Relaxed structures from a DFT study of Sc on Al's site at the intrinsic stacking fault on (111) in AlP (F-43m)

They can include metastable forms, forms that only their symmetry keeps from distorting, and reference structures, such as a clean host or a free molecule. Many lattices were held, and may come from another functional. Learned potentials proposed many of the starting structures, and made any amorphous part.

A periodic cell with the fault and a point defect at one site (95 Al, 96 P and 1 Sc atoms), relaxed in r2SCAN:
192
Lattice="11.6084 -6.7021 0 0 13.4042 0 0 0 25.2968" pbc="T T T"
P 5.804 -3.351 2.353
P 9.676 -3.352 2.358
P 0.001 0.001 2.357
P 3.869 0 2.357
P 7.738 0.001 2.353
P 1.935 3.351 2.358
P 5.802 3.35 2.358
P 9.675 3.352 2.353
P 0 6.701 2.354
P 3.87 6.701 2.354
P 7.74 6.703 2.353
P 1.935 10.055 2.358
Al 7.738 -4.467 3.141
Al 1.935 -1.115 3.148
Al 5.805 -1.117 3.143
Al 9.673 -1.116 3.141
Al 0.002 2.233 3.148
Al 3.868 2.233 3.148
Al 7.741 2.235 3.14
Al 1.935 5.586 3.143
Al 5.806 5.586 3.141
Al 9.674 5.585 3.143
Al 0.001 8.935 3.141
Al 3.87 8.935 3.141
P 7.736 -4.465 5.509
P 1.935 -1.114 5.52
P 5.803 -1.116 5.512
P 9.67 -1.115 5.509
P 0.003 2.233 5.52
P 3.867 2.233 5.52
P 7.743 2.238 5.508
P 1.935 5.583 5.513
P 5.809 5.587 5.509
P 9.676 5.586 5.512
P 0.002 8.932 5.509
P 3.869 8.932 5.509
Al 9.669 -5.582 6.295
Al 7.737 -2.232 6.302
Al 11.603 -2.231 6.296
Al 1.935 1.117 6.323
Al 5.81 1.121 6.295
Al 9.674 1.118 6.299
Al 3.876 4.471 6.295
Al 7.741 4.47 6.302
Al 1.935 7.817 6.302
Al 5.805 7.819 6.299
Al 0.001 11.164 6.295
Al 3.87 11.164 6.295
P 9.663 -5.578 8.661
P 7.737 -2.232 8.672
P 11.597 -2.227 8.661
P 1.935 1.117 8.706
P 5.816 1.124 8.661
P 9.674 1.117 8.667
P 3.881 4.475 8.661
P 7.742 4.47 8.672
P 1.935 7.816 8.672
P 5.805 7.819 8.667
P 0.001 11.156 8.661
P 3.87 11.157 8.661
Al 3.899 -0.017 9.444
Al 1.935 3.385 9.445
Al 11.58 6.685 9.445
Al 9.671 -3.349 9.468
Al 7.744 0.001 9.467
Al 11.606 0.004 9.467
Al 9.673 3.347 9.467
Al 5.808 3.353 9.468
Al 3.873 6.706 9.468
Al 7.735 6.703 9.467
Al 1.935 10.049 9.468
Al 5.807 10.049 9.467
P 9.676 -3.353 11.847
P 4.014 -0.084 11.797
P 7.767 -0.008 11.844
P 11.601 0.028 11.844
P 5.802 3.35 11.847
P 9.653 3.33 11.844
P 1.935 3.518 11.797
P 11.461 6.618 11.797
P 3.877 6.731 11.844
P 7.71 6.695 11.844
P 5.825 10.032 11.844
P 1.935 10.056 11.847
Al 7.742 -2.236 12.642
Al 11.588 -2.193 12.645
Sc 1.934 1.116 12.577
Al 5.85 1.114 12.645
Al 11.582 4.429 12.645
Al 3.89 4.509 12.645
Al 7.736 4.466 12.642
Al 1.935 7.823 12.642
Al 9.626 7.816 12.645
Al 3.895 11.131 12.645
Al 9.674 1.117 12.651
Al 5.804 7.819 12.651
P 3.872 -2.237 15.022
P 7.738 -2.234 15.02
P 5.807 1.116 15.022
P 9.673 1.116 15.027
P -0.001 4.471 15.023
P 3.87 4.471 15.022
P 7.74 4.468 15.019
P 11.605 4.465 15.023
P 1.935 7.818 15.02
P 5.804 7.819 15.027
P 9.67 7.818 15.023
P 1.934 1.116 15.117
Al 5.806 -3.352 15.813
Al 9.672 -3.35 15.808
Al 3.881 -0.007 15.831
Al 7.74 -0.001 15.813
Al 1.935 3.364 15.831
Al 5.806 3.352 15.808
Al 9.672 3.35 15.813
Al 0 6.703 15.813
Al 3.869 6.703 15.813
Al 7.737 6.7 15.813
Al 11.596 6.695 15.832
Al 1.935 10.051 15.808
P 5.806 -3.351 18.182
P 9.674 -3.352 18.178
P 3.879 -0.006 18.197
P 7.74 -0.002 18.182
P 1.934 3.362 18.197
P 5.803 3.35 18.178
P 9.671 3.35 18.182
P 0.001 6.703 18.182
P 3.868 6.704 18.182
P 7.737 6.7 18.182
P 11.598 6.696 18.197
P 1.934 10.054 18.178
Al 7.74 -4.47 18.968
Al 5.811 -1.121 18.98
Al 9.675 -1.118 18.968
Al -0.001 2.234 18.971
Al 3.87 2.234 18.971
Al 7.737 2.232 18.968
Al 1.935 5.593 18.98
Al 5.802 5.584 18.968
Al 9.666 5.58 18.98
Al -0.001 8.937 18.968
Al 3.87 8.938 18.968
Al 1.934 12.286 18.971
P 7.74 -4.469 21.337
P 1.935 -1.118 21.34
P 5.808 -1.119 21.347
P 9.675 -1.118 21.337
P -0.001 2.234 21.34
P 3.87 2.234 21.34
P 7.738 2.233 21.337
P 1.935 5.589 21.347
P 5.803 5.584 21.338
P 9.67 5.583 21.347
P 0 8.937 21.337
P 3.869 8.937 21.337
Al 9.674 -5.585 22.128
Al 3.869 -2.234 22.128
Al 7.742 -2.236 22.129
Al 1.935 1.117 22.126
Al 5.804 1.117 22.128
Al 9.674 1.117 22.124
Al 0 4.468 22.128
Al 3.87 4.468 22.128
Al 7.735 4.466 22.129
Al 1.935 7.823 22.129
Al 5.804 7.819 22.124
Al 0 11.17 22.128
P 9.674 -5.585 24.497
P 3.869 -2.234 24.497
P 7.742 -2.235 24.498
P 1.935 1.117 24.496
P 5.804 1.117 24.496
P 9.674 1.117 24.493
P 0 4.468 24.497
P 3.869 4.468 24.497
P 7.737 4.467 24.498
P 1.935 7.822 24.497
P 5.805 7.819 24.493
P 0 11.17 24.496
Al 5.805 -3.351 25.281
Al 9.676 -3.352 25.286
Al 0.001 0 25.284
Al 3.869 0 25.284
Al 7.739 0 25.281
Al 5.803 3.35 25.286
Al 1.935 3.351 25.284
Al 9.674 3.351 25.281
Al 0 6.703 25.282
Al 3.87 6.703 25.282
Al 7.739 6.702 25.281
Al 1.935 10.055 25.286

A periodic cell with the fault and a point defect at one site (95 Al, 96 P and 1 Sc atoms), relaxed in r2SCAN:
192
Lattice="11.6084 -6.7021 0 0 13.4042 0 0 0 25.2968" pbc="T T T"
P 5.797 -3.346 2.347
P 5.812 3.356 2.347
P 0 6.693 2.347
P 9.674 -3.352 2.351
P 0.001 0 2.354
P 3.87 0.001 2.351
P 7.739 0 2.356
P 1.936 3.35 2.351
P 9.675 3.351 2.351
P 3.87 6.702 2.356
P 7.74 6.703 2.351
P 1.934 10.053 2.351
Al 7.731 -4.463 3.127
Al 1.936 -1.118 3.141
Al 5.803 -1.115 3.142
Al 9.673 -1.12 3.142
Al 0 2.235 3.141
Al 3.878 2.239 3.127
Al 7.742 2.235 3.142
Al 1.936 5.582 3.142
Al 5.807 5.587 3.142
Al 9.674 5.585 3.141
Al 0.001 8.926 3.127
Al 3.867 8.937 3.142
P 7.721 -4.458 5.489
P 1.935 -1.117 5.512
P 5.801 -1.114 5.513
P 9.673 -1.122 5.513
P 0 2.233 5.512
P 3.888 2.244 5.489
P 7.744 2.236 5.513
P 1.935 5.58 5.513
P 5.808 5.588 5.513
P 9.674 5.585 5.512
P 0 8.915 5.49
P 3.865 8.938 5.513
Al 9.652 -5.572 6.271
Al 3.868 -2.233 6.305
Al 7.735 -2.231 6.3
Al 1.958 1.13 6.271
Al 5.809 1.12 6.3
Al 9.674 1.112 6.3
Al 0 4.466 6.305
Al 3.875 4.471 6.3
Al 7.741 4.469 6.305
Al 1.935 7.814 6.3
Al 5.8 7.822 6.3
Al 0 11.144 6.272
P 9.552 -5.515 8.624
P 2.057 1.187 8.624
P 0 11.029 8.624
P 3.866 -2.233 8.677
P 7.72 -2.217 8.671
P 5.828 1.126 8.671
P 9.669 1.092 8.671
P 0 4.464 8.677
P 3.889 4.485 8.671
P 7.742 4.47 8.677
P 1.94 7.794 8.671
P 5.781 7.827 8.671
Al 5.8 -3.348 9.472
Al 9.649 -3.321 9.47
Sc 0.001 0 9.479
Al 3.909 0.005 9.47
Al 7.739 0 9.474
Al 9.659 3.315 9.47
Al 1.959 3.382 9.47
Al 5.809 3.354 9.473
Al 0 6.696 9.473
Al 3.87 6.702 9.474
Al 7.701 6.708 9.47
Al 1.949 10.017 9.47
P 5.805 -3.352 11.85
P 9.672 -3.35 11.85
P 3.872 0.001 11.85
P 7.739 0 11.85
P 9.674 3.348 11.85
P 1.937 3.352 11.85
P 5.804 3.351 11.85
P 0 6.703 11.85
P 3.869 6.702 11.85
P 7.737 6.703 11.85
P 1.935 10.05 11.85
P 0 0 12
Al 3.87 -2.235 12.645
Al 7.739 -2.232 12.646
Al 5.806 1.116 12.646
Al 9.672 1.115 12.646
Al 0 4.469 12.645
Al 3.87 4.47 12.646
Al 7.738 4.467 12.645
Al 1.936 7.818 12.646
Al 5.802 7.818 12.646
Al 9.653 -5.573 12.68
Al 1.956 1.128 12.68
Al 0 11.146 12.68
P 9.661 -5.578 15.049
P 3.868 -2.233 15.023
P 7.737 -2.233 15.023
P 1.948 1.124 15.049
P 5.806 1.118 15.023
P 9.674 1.115 15.023
P 0 4.465 15.023
P 3.871 4.469 15.023
P 7.741 4.469 15.023
P 1.935 7.817 15.023
P 5.802 7.82 15.023
P 0 11.155 15.049
Al 5.803 -3.35 15.809
Al 9.671 -3.344 15.821
Al 0 0 15.804
Al 3.878 -0.001 15.821
Al 7.739 0 15.81
Al 9.669 3.345 15.821
Al 1.938 3.358 15.821
Al 5.806 3.352 15.809
Al 0 6.7 15.809
Al 3.87 6.702 15.81
Al 7.731 6.701 15.821
Al 1.94 10.046 15.821
P 5.805 -3.351 18.178
P 9.674 -3.347 18.187
P 0 0 18.176
P 3.873 -0.002 18.187
P 7.739 0 18.179
P 9.671 3.349 18.187
P 1.935 3.354 18.187
P 5.804 3.351 18.179
P 0.001 6.702 18.179
P 3.87 6.702 18.179
P 7.736 6.7 18.186
P 1.938 10.051 18.187
Al 7.739 -4.468 18.968
Al 1.934 -1.117 18.967
Al 5.807 -1.119 18.97
Al 9.674 -1.114 18.97
Al 0 2.233 18.967
Al 3.871 2.234 18.969
Al 7.737 2.232 18.97
Al 1.935 5.588 18.97
Al 5.802 5.583 18.97
Al 9.675 5.585 18.967
Al 0.001 8.935 18.969
Al 3.873 8.934 18.97
P 7.739 -4.468 21.337
P 1.935 -1.117 21.335
P 5.806 -1.117 21.338
P 9.674 -1.116 21.338
P 0 2.233 21.335
P 3.87 2.234 21.338
P 7.739 2.233 21.338
P 1.936 5.586 21.338
P 5.803 5.585 21.338
P 9.675 5.585 21.335
P 0.001 8.936 21.338
P 3.871 8.935 21.338
Al 9.674 -5.585 22.123
Al 3.87 -2.234 22.121
Al 7.74 -2.234 22.125
Al 1.935 1.117 22.123
Al 5.804 1.117 22.125
Al 9.674 1.117 22.126
Al 0 4.467 22.121
Al 3.869 4.468 22.125
Al 7.74 4.468 22.121
Al 1.936 7.819 22.126
Al 5.805 7.819 22.125
Al 0.001 11.17 22.123
P 9.675 -5.585 24.492
P 3.868 -2.233 24.489
P 7.739 -2.233 24.494
P 1.935 1.117 24.492
P 5.805 1.117 24.494
P 9.674 1.117 24.494
P 0 4.466 24.489
P 3.87 4.468 24.494
P 7.742 4.469 24.489
P 1.936 7.819 24.494
P 5.804 7.819 24.494
P 0.001 11.17 24.492
Al 9.674 -3.351 25.279
Al 5.802 -3.349 25.276
Al 0 0 25.281
Al 3.87 0 25.279
Al 7.739 0 25.283
Al 1.935 3.351 25.279
Al 5.808 3.353 25.276
Al 9.674 3.351 25.279
Al 0.001 6.699 25.277
Al 3.87 6.702 25.283
Al 7.74 6.702 25.279
Al 1.935 10.053 25.279

A periodic cell with the fault and a point defect at one site (95 Al, 96 P and 1 Sc atoms), relaxed in r2SCAN:
192
Lattice="11.6084 -6.7021 0 0 13.4042 0 0 0 25.2968" pbc="T T T"
P 5.807 -3.353 2.36
P 9.675 -3.352 2.36
P 0 0 2.359
P 3.869 0 2.36
P 7.739 0 2.355
P 5.802 3.35 2.36
P 1.935 3.351 2.36
P 9.674 3.351 2.36
P 0 6.705 2.361
P 3.87 6.702 2.356
P 7.74 6.702 2.36
P 1.935 10.053 2.36
Al 7.741 -4.469 3.149
Al 1.935 -1.117 3.148
Al 5.805 -1.117 3.144
Al 9.674 -1.117 3.144
Al 0.001 2.233 3.147
Al 3.868 2.233 3.149
Al 7.739 2.233 3.144
Al 1.936 5.586 3.145
Al 5.804 5.585 3.144
Al 9.675 5.585 3.148
Al 0 8.938 3.15
Al 3.87 8.936 3.144
P 7.742 -4.47 5.518
P 1.934 -1.117 5.517
P 5.805 -1.116 5.512
P 9.673 -1.117 5.513
P 0 2.233 5.517
P 3.868 2.233 5.518
P 7.74 2.233 5.513
P 1.936 5.585 5.513
P 5.804 5.586 5.513
P 9.675 5.585 5.517
P 0 8.938 5.519
P 3.869 8.935 5.513
Al 9.676 -5.586 6.309
Al 3.871 -2.235 6.299
Al 7.738 -2.234 6.301
Al 1.933 1.116 6.309
Al 5.805 1.117 6.301
Al 9.674 1.116 6.301
Al 0 4.469 6.299
Al 3.871 4.468 6.301
Al 7.738 4.467 6.299
Al 1.935 7.818 6.301
Al 5.804 7.82 6.301
Al 0 11.172 6.309
P 9.676 -5.586 8.68
P 3.872 -2.236 8.666
P 7.737 -2.233 8.669
P 1.933 1.115 8.68
P 5.806 1.118 8.669
P 9.673 1.115 8.669
P 0 4.47 8.667
P 3.871 4.469 8.669
P 7.737 4.467 8.667
P 1.935 7.816 8.669
P 5.802 7.82 8.669
P 0 11.172 8.68
Al 5.805 -3.352 9.467
Al 9.673 -3.346 9.46
Al 0 0 9.488
Al 3.875 -0.003 9.459
Al 7.739 0 9.465
Al 9.669 3.348 9.46
Al 1.935 3.356 9.459
Al 5.804 3.351 9.467
Al 0 6.703 9.467
Al 3.869 6.702 9.465
Al 7.734 6.7 9.46
Al 1.94 10.05 9.46
P 5.808 -3.353 11.844
P 9.674 -3.337 11.832
P 3.882 -0.007 11.832
P 7.739 0 11.84
P 5.801 3.349 11.844
P 9.661 3.344 11.832
P 1.935 3.365 11.832
P 0 6.705 11.844
P 3.869 6.702 11.84
P 7.726 6.695 11.832
P 1.948 10.046 11.832
P 0 -0.001 11.877
Al 9.644 -5.569 12.613
Al 3.873 -2.237 12.637
Al 7.738 -2.23 12.639
Al 1.964 1.133 12.613
Al 5.808 1.116 12.639
Al 9.671 1.114 12.639
Al 0 4.472 12.638
Al 3.871 4.472 12.639
Al 7.735 4.466 12.638
Al 1.937 7.816 12.639
Al 5.8 7.818 12.638
Al 0 11.136 12.613
P 9.528 -5.501 14.965
P 3.868 -2.233 15.015
P 7.72 -2.213 15.016
P 5.832 1.124 15.016
P 9.666 1.089 15.016
P 2.081 1.201 14.966
P 0 4.465 15.016
P 3.89 4.489 15.016
P 7.741 4.469 15.016
P 1.943 7.791 15.016
P 5.777 7.826 15.015
P 0 11.001 14.966
Sc 0 0 15.735
Al 5.802 -3.349 15.806
Al 9.65 -3.313 15.809
Al 3.916 0.001 15.809
Al 7.739 0 15.816
Al 9.652 3.311 15.809
Al 1.959 3.39 15.81
Al 5.808 3.353 15.807
Al 0 6.698 15.807
Al 3.87 6.702 15.817
Al 7.694 6.703 15.809
Al 1.957 10.013 15.809
P 5.804 -3.35 18.177
P 9.675 -3.348 18.18
P 3.873 -0.002 18.18
P 7.74 0 18.185
P 9.672 3.349 18.18
P 1.935 3.354 18.18
P 5.806 3.352 18.178
P 0.001 6.701 18.178
P 3.87 6.702 18.186
P 7.737 6.701 18.18
P 1.938 10.051 18.18
P 0.001 -0.001 18.278
Al 7.739 -4.468 18.966
Al 1.947 -1.124 18.993
Al 5.806 -1.118 18.972
Al 9.675 -1.116 18.972
Al 0.001 2.246 18.993
Al 3.871 2.234 18.966
Al 7.738 2.234 18.972
Al 1.935 5.586 18.973
Al 5.804 5.584 18.972
Al 9.663 5.579 18.993
Al 0.001 8.935 18.966
Al 3.872 8.936 18.972
P 7.741 -4.469 21.336
P 5.806 -1.119 21.342
P 9.676 -1.115 21.342
P 3.869 2.234 21.336
P 7.737 2.234 21.342
P 1.934 5.587 21.342
P 5.803 5.583 21.342
P 0.001 8.937 21.337
P 3.873 8.936 21.342
P 1.946 -1.124 21.358
P 0.001 2.246 21.358
P 9.664 5.579 21.358
Al 9.674 -5.585 22.13
Al 3.878 -2.239 22.141
Al 7.742 -2.235 22.127
Al 1.937 1.117 22.13
Al 5.803 1.116 22.127
Al 9.674 1.119 22.127
Al 0.001 4.476 22.141
Al 3.868 4.467 22.127
Al 7.732 4.464 22.14
Al 1.936 7.821 22.128
Al 5.807 7.818 22.127
Al 0.001 11.169 22.131
P 9.674 -5.585 24.5
P 3.874 -2.237 24.507
P 7.741 -2.235 24.497
P 1.936 1.117 24.499
P 5.804 1.116 24.497
P 9.674 1.118 24.497
P 0.001 4.472 24.507
P 3.869 4.467 24.497
P 7.736 4.466 24.507
P 1.936 7.82 24.497
P 5.806 7.818 24.497
P 0 11.169 24.5
Al 5.809 -3.353 25.289
Al 9.675 -3.351 25.287
Al 0.001 0 25.286
Al 3.87 0 25.287
Al 7.739 0 25.283
Al 5.801 3.349 25.289
Al 1.936 3.351 25.288
Al 9.674 3.351 25.288
Al 0.001 6.707 25.289
Al 3.87 6.702 25.283
Al 7.74 6.702 25.288
Al 1.935 10.053 25.288

A periodic cell with the fault and a point defect at one site (95 Al, 96 P and 1 Sc atoms), relaxed in r2SCAN:
192
Lattice="11.6084 -6.7021 0 0 13.4042 0 0 0 25.2968" pbc="T T T"
P 9.657 -3.342 2.329
P 5.823 3.361 2.328
P 1.936 10.032 2.329
P 5.802 -3.35 2.353
P 0.003 -0.001 2.352
P 3.871 0 2.352
P 7.737 0.002 2.352
P 1.936 3.349 2.352
P 9.679 3.352 2.352
P 0.001 6.697 2.352
P 3.871 6.697 2.353
P 7.744 6.704 2.353
Al 7.736 -4.466 3.141
Al 11.587 -4.456 3.112
Al 5.805 -1.117 3.145
Al 9.671 -1.116 3.14
Al 3.894 2.246 3.112
Al 7.744 2.236 3.141
Al 1.936 5.583 3.144
Al 5.81 5.587 3.141
Al 9.677 5.585 3.144
Al 0.002 8.931 3.141
Al 3.871 8.931 3.141
Al 1.937 12.26 3.112
P 11.488 -4.4 5.465
P 5.804 -1.117 5.517
P 9.657 -1.102 5.513
P 7.764 2.241 5.513
P 11.605 2.209 5.513
P 3.993 2.303 5.465
P 1.936 5.58 5.517
P 5.823 5.6 5.513
P 9.678 5.585 5.517
P 3.876 8.91 5.513
P 7.717 8.943 5.513
P 1.937 12.145 5.465
Al 7.737 -2.233 6.307
Al 11.588 -2.205 6.305
Sc 1.936 1.115 6.312
Al 5.844 1.119 6.305
Al 9.675 1.116 6.308
Al 11.594 4.432 6.305
Al 3.893 4.498 6.305
Al 7.744 4.469 6.307
Al 1.936 7.813 6.307
Al 5.806 7.818 6.308
Al 9.637 7.821 6.306
Al 3.888 11.134 6.305
P 9.674 -5.586 8.679
P 3.871 -2.235 8.679
P 7.739 -2.234 8.678
P 5.806 1.116 8.679
P 9.674 1.117 8.678
P 0.001 4.468 8.679
P 3.87 4.468 8.679
P 7.741 4.468 8.678
P 1.935 7.818 8.678
P 5.805 7.818 8.679
P 0.001 11.169 8.679
P 1.937 1.116 8.835
Al 9.674 -3.351 9.476
Al 3.891 -0.012 9.514
Al 7.741 0.001 9.475
Al 9.675 3.35 9.475
Al 1.935 3.374 9.513
Al 5.806 3.351 9.476
Al -0.001 6.702 9.475
Al 3.871 6.702 9.475
Al 7.739 6.703 9.475
Al 11.59 6.69 9.513
Al 1.936 10.052 9.476
Al 5.805 10.051 9.475
P 5.806 -3.352 11.852
P 9.675 -3.351 11.854
P 3.883 -0.007 11.882
P 7.74 0 11.852
P 1.934 3.367 11.882
P 5.802 3.351 11.854
P 9.672 3.351 11.852
P -0.001 6.705 11.852
P 3.869 6.705 11.852
P 7.737 6.702 11.852
P 11.595 6.695 11.881
P 1.934 10.055 11.854
Al 7.74 -2.234 12.645
Al 1.935 1.118 12.64
Al 9.673 1.118 12.644
Al 7.737 4.468 12.646
Al 1.934 7.821 12.646
Al 5.804 7.82 12.644
Al 11.602 -2.226 12.658
Al 5.813 1.12 12.658
Al 3.875 4.476 12.658
Al 11.605 4.46 12.658
Al 9.664 7.821 12.658
Al 3.872 11.162 12.658
P 9.669 -5.581 15.03
P 7.737 -2.232 15.022
P 11.603 -2.231 15.031
P 1.934 1.119 15.018
P 5.806 1.121 15.031
P 9.672 1.119 15.02
P 3.872 4.471 15.031
P 7.739 4.47 15.022
P 1.934 7.82 15.022
P 5.803 7.821 15.02
P 0 11.168 15.03
P 3.868 11.168 15.031
Al 5.804 -3.351 15.81
Al 9.669 -3.347 15.815
Al 0 0.002 15.807
Al 3.867 0.002 15.807
Al 7.74 0.002 15.81
Al 11.606 0.004 15.81
Al 1.933 3.352 15.807
Al 5.807 3.355 15.815
Al 9.671 3.351 15.81
Al 3.869 6.706 15.811
Al 7.736 6.704 15.81
Al 1.934 10.051 15.815
P 5.804 -3.35 18.178
P 9.671 -3.349 18.182
P -0.001 0.002 18.175
P 3.867 0.002 18.175
P 7.739 0.002 18.178
P 11.607 0.003 18.178
P 1.933 3.352 18.175
P 5.804 3.353 18.182
P 9.671 3.352 18.178
P 3.868 6.705 18.178
P 7.736 6.704 18.178
P 1.933 10.054 18.182
Al 7.737 -4.467 18.966
Al 1.933 -1.114 18.964
Al 5.802 -1.115 18.96
Al 9.673 -1.114 18.966
Al -0.001 2.236 18.964
Al 3.867 2.236 18.964
Al 7.738 2.235 18.966
Al 11.606 2.236 18.966
Al 1.933 5.586 18.961
Al 5.802 5.588 18.967
Al 9.673 5.587 18.961
Al 3.869 8.938 18.966
P 7.738 -4.467 21.334
P 1.934 -1.115 21.332
P 5.802 -1.114 21.328
P 9.673 -1.115 21.334
P 0 2.235 21.332
P 3.868 2.235 21.332
P 7.739 2.235 21.334
P 1.934 5.584 21.328
P 5.803 5.587 21.334
P 9.675 5.587 21.328
P -0.001 8.937 21.334
P 3.869 8.937 21.334
Al 9.674 -5.584 22.119
Al 3.869 -2.232 22.119
Al 7.735 -2.231 22.115
Al 1.934 1.118 22.122
Al 5.803 1.118 22.119
Al 9.673 1.118 22.123
Al 0 4.469 22.119
Al 3.868 4.469 22.119
Al 7.741 4.471 22.116
Al 1.934 7.817 22.116
Al 5.804 7.821 22.123
Al -0.001 11.172 22.119
P 9.675 -5.584 24.487
P 3.869 -2.234 24.487
P 7.732 -2.229 24.482
P 1.936 1.117 24.491
P 5.804 1.118 24.487
P 9.674 1.118 24.492
P 0 4.468 24.487
P 3.87 4.468 24.487
P 7.747 4.473 24.482
P 1.935 7.811 24.482
P 5.805 7.819 24.493
P 0.002 11.17 24.487
Al 5.803 -3.35 25.279
Al 9.666 -3.346 25.263
Al 0 0 25.278
Al 3.871 0 25.278
Al 7.738 0.002 25.278
Al 1.935 3.352 25.278
Al 5.813 3.357 25.263
Al 9.677 3.352 25.279
Al 0 6.7 25.278
Al 3.87 6.7 25.279
Al 7.742 6.704 25.279
Al 1.935 10.044 25.263

A periodic cell with the fault and a point defect at one site (95 Al, 96 P and 1 Sc atoms), relaxed in r2SCAN:
192
Lattice="11.6084 -6.7021 0 0 13.4042 0 0 0 25.2968" pbc="T T T"
Al 3.889 -0.011 0.03
Al 1.935 3.374 0.03
Al 11.588 6.691 0.029
P 5.807 -3.351 2.362
P 9.674 -3.351 2.359
P 3.884 -0.008 2.392
P 7.741 -0.002 2.362
P 1.935 3.368 2.392
P 5.803 3.351 2.358
P 9.671 3.351 2.362
P 0.001 6.705 2.362
P 3.868 6.705 2.362
P 7.737 6.701 2.362
P 11.594 6.694 2.392
P 1.935 10.054 2.359
Al 7.741 -4.47 3.149
Al 9.676 -1.117 3.149
Al 7.737 2.233 3.149
Al 5.802 5.585 3.149
Al -0.001 8.939 3.149
Al 3.87 8.939 3.149
Al 11.606 -4.466 3.156
Al 5.816 -1.123 3.167
Al 3.872 2.236 3.156
Al 1.935 5.599 3.167
Al 9.662 5.579 3.167
Al 1.935 12.285 3.156
P 7.74 -4.469 5.519
P 1.935 -1.118 5.525
P 5.81 -1.12 5.532
P 9.675 -1.117 5.519
P -0.001 2.235 5.525
P 3.871 2.235 5.524
P 7.739 2.233 5.519
P 1.935 5.592 5.532
P 5.803 5.585 5.519
P 9.668 5.582 5.532
P 0 8.938 5.519
P 3.87 8.938 5.519
Al 9.673 -5.585 6.31
Al 3.871 -2.235 6.31
Al 7.745 -2.237 6.312
Al 1.935 1.117 6.309
Al 5.806 1.117 6.31
Al 9.674 1.117 6.306
Al 0 4.47 6.31
Al 3.87 4.469 6.31
Al 7.734 4.465 6.312
Al 1.935 7.825 6.312
Al 5.805 7.82 6.306
Al 0 11.17 6.31
P 9.674 -5.585 8.678
P 3.87 -2.234 8.678
P 7.742 -2.235 8.679
P 1.936 1.117 8.677
P 5.805 1.117 8.678
P 9.675 1.117 8.674
P 0.001 4.468 8.678
P 3.87 4.468 8.678
P 7.738 4.467 8.679
P 1.936 7.821 8.68
P 5.805 7.819 8.674
P 0.001 11.17 8.678
Al 5.805 -3.352 9.469
Al 9.675 -3.352 9.473
Al 0.001 0 9.471
Al 3.87 0 9.47
Al 7.741 0 9.469
Al 1.936 3.351 9.47
Al 5.804 3.351 9.472
Al 9.674 3.35 9.469
Al 0 6.703 9.47
Al 3.871 6.703 9.469
Al 7.739 6.702 9.469
Al 1.936 10.054 9.473
P 9.674 -3.351 11.847
P 0.001 0 11.846
P 3.87 0 11.845
P 7.74 0.001 11.844
P 9.676 3.349 11.844
P 1.936 3.35 11.845
P 5.806 3.351 11.847
P -0.001 6.701 11.844
P 3.872 6.701 11.844
P 7.74 6.704 11.844
P 1.936 10.052 11.847
P 5.804 10.052 11.844
Al 9.675 -5.586 12.637
Al 3.87 -2.234 12.636
Al 7.737 -2.233 12.633
Al 1.936 1.117 12.639
Al 5.805 1.117 12.636
Al 9.675 1.117 12.639
Al 0.001 4.468 12.637
Al 3.87 4.468 12.636
Al 7.743 4.469 12.633
Al 1.936 7.815 12.633
Al 5.805 7.819 12.639
Al 0.001 11.17 12.637
P 9.675 -5.585 15.012
P 3.869 -2.235 15.011
P 7.732 -2.23 15.007
P 1.936 1.117 15.015
P 5.805 1.117 15.011
P 9.675 1.117 15.015
P 0 4.467 15.012
P 3.871 4.467 15.011
P 7.748 4.472 15.006
P 1.936 7.809 15.007
P 5.805 7.819 15.015
P 0.002 11.169 15.012
Al 5.803 -3.351 15.8
Al 9.666 -3.346 15.786
Al 0 -0.001 15.8
Al 3.871 -0.001 15.8
Al 7.738 0.002 15.8
Al 1.936 3.352 15.8
Al 5.814 3.356 15.784
Al 9.677 3.351 15.801
Al 0 6.699 15.801
Al 3.871 6.699 15.801
Al 7.742 6.704 15.801
Al 1.936 10.042 15.785
P 9.657 -3.341 18.148
P 5.823 3.361 18.147
P 1.935 10.032 18.148
P 5.801 -3.349 18.17
P 0.001 0 18.17
P 3.869 0 18.169
P 7.736 0.003 18.17
P 1.935 3.35 18.17
P 9.678 3.352 18.171
P 0 6.697 18.171
P 3.871 6.698 18.171
P 7.743 6.705 18.171
Al 11.586 -4.456 18.931
Al 3.893 2.247 18.929
Al 1.935 12.261 18.93
Al 7.735 -4.466 18.959
Al 5.803 -1.116 18.962
Al 9.67 -1.115 18.959
Al 7.744 2.236 18.959
Al 1.936 5.583 18.962
Al 5.809 5.587 18.959
Al 9.675 5.585 18.962
Al 0.001 8.931 18.959
Al 3.871 8.931 18.959
P 11.487 -4.398 21.284
P 5.802 -1.115 21.334
P 9.655 -1.1 21.331
P 7.763 2.241 21.33
P 11.604 2.21 21.331
P 3.992 2.304 21.282
P 1.935 5.582 21.334
P 5.822 5.602 21.33
P 9.675 5.586 21.334
P 3.874 8.913 21.33
P 7.715 8.944 21.331
P 1.934 12.147 21.282
Al 7.735 -2.231 22.125
Al 11.587 -2.202 22.123
Sc 1.936 1.117 22.133
Al 5.843 1.12 22.123
Al 9.674 1.117 22.128
Al 11.591 4.434 22.123
Al 3.891 4.5 22.123
Al 7.742 4.47 22.124
Al 1.935 7.814 22.124
Al 5.804 7.82 22.128
Al 9.635 7.822 22.123
Al 3.886 11.136 22.123
P 3.871 -2.234 24.497
P 7.739 -2.233 24.496
P 5.805 1.116 24.497
P 9.674 1.117 24.5
P 0.001 4.47 24.497
P 3.868 4.47 24.497
P 7.739 4.469 24.495
P 11.606 4.468 24.497
P 1.935 7.819 24.496
P 5.804 7.82 24.5
P 9.672 7.818 24.497
P 1.935 1.117 24.658
Al 5.805 -3.351 25.289
Al 9.673 -3.35 25.285
Al 7.74 0 25.289
Al 5.804 3.352 25.285
Al 9.672 3.351 25.288
Al 0 6.704 25.289
Al 3.869 6.703 25.289
Al 7.738 6.702 25.288
Al 1.934 10.053 25.285
